Relaxed surfaces of MnFeB2 (Pmc21)

Miller indices refer to the conventional cell with roughly a = 3.0 Å, b = 4.1 Å, c = 5.5 Å. A slab's termination, or an adsorbate's site, needn't be the most stable one. Unless it was free, the lattice is the bulk crystal's, which may come from another functional.

A (102) slab (24 B, 12 Fe and 12 Mn atoms, net moment 51.5 μB), relaxed in r2SCAN with the first 16 atoms held:
48
Lattice="4.1062 0 0 0 8.0572 0 0 0 25.0602" pbc="T T F"
B 1.5 3.91 11.161
B 2.607 7.939 11.161
Fe 2.586 2.049 11.324
Fe 1.52 6.077 11.324
Mn 0.528 0.417 11.73
Mn 3.578 4.445 11.73
B 0.565 2.58 11.889
B 3.541 6.609 11.889
B 1.5 1.772 13.171
B 2.607 5.8 13.171
Fe 1.52 3.939 13.334
Fe 2.586 7.968 13.334
Mn 3.578 2.307 13.741
Mn 0.528 6.336 13.741
B 0.565 0.442 13.899
B 3.541 4.47 13.899
B 1.559 0.166 7.213
B 2.547 4.195 7.213
Fe 1.509 2.284 7.451
Fe 2.597 6.313 7.451
B 3.547 2.833 7.639
B 0.559 6.861 7.639
Mn 3.6 0.658 7.739
Mn 0.507 4.686 7.739
B 2.638 2.033 9.131
B 1.468 6.062 9.131
Fe 1.516 0.161 9.366
Fe 2.59 4.189 9.366
Mn 0.524 2.558 9.707
Mn 3.582 6.587 9.707
B 3.552 0.696 9.881
B 0.554 4.725 9.881
B 2.601 3.656 15.173
B 1.505 7.685 15.173
Fe 1.521 1.795 15.337
Fe 2.585 5.824 15.337
Mn 3.571 0.168 15.737
Mn 0.535 4.197 15.737
B 3.513 2.323 15.945
B 0.594 6.352 15.945
B 2.618 1.505 17.348
Fe 2.573 3.677 17.283
B 1.488 5.533 17.348
Fe 1.533 7.706 17.283
Mn 0.552 2.082 17.762
Mn 3.555 6.11 17.762
B 3.603 0.171 17.877
B 0.504 4.199 17.877

A (112) slab (24 B, 12 Fe and 12 Mn atoms, net moment 53.6 μB), relaxed in r2SCAN with the first 16 atoms held:
48
Lattice="5.0473 0 0 -1.6339 7.2984 0 0 0 24.3123" pbc="T T F"
Mn 2.911 3.546 10.751
B 3.734 5.549 10.877
B -0.487 2.183 11.131
Mn 0.43 6.793 11.216
Fe 0.384 4.169 11.287
B 2.947 1.47 11.374
B 2.121 5.411 11.618
Fe 4.591 0.114 11.755
Mn 1.204 1.984 12.557
B 2.027 3.987 12.683
B 2.854 0.621 12.937
Mn 3.77 5.231 13.021
Fe 3.724 2.607 13.092
B -0.394 7.206 13.18
B 0.414 3.849 13.424
Fe 1.25 5.851 13.561
Mn 1.335 6.654 7.18
B 3.75 1.387 7.301
Mn 0.407 2.625 7.566
B 2.984 5.318 7.578
Fe 0.299 0.028 7.776
B 2.112 1.239 7.842
B 1.442 4.592 7.754
Fe 2.967 3.218 8.213
Mn -0.41 5.109 8.847
B 0.361 7.14 9.034
B 1.239 3.747 9.311
Mn 3.741 1.053 9.429
Fe 2.088 5.746 9.542
B -0.399 3.055 9.554
B -1.219 6.972 9.825
Fe 1.236 1.688 9.969
Mn 4.541 0.419 14.37
B 0.32 2.426 14.495
B -0.473 6.333 14.745
Fe 2.044 1.029 14.848
Mn 2.069 3.657 14.795
B 2.937 5.644 15.005
B 3.771 2.263 15.247
Fe -0.472 4.268 15.442
Mn 1.185 6.189 16.149
B 3.657 0.87 16.504
Mn 0.41 2.113 16.613
B 2.753 4.818 16.568
Fe -1.309 6.806 16.631
B 1.203 4.107 16.75
B 2.003 0.741 17.013
Fe 2.769 2.737 16.975
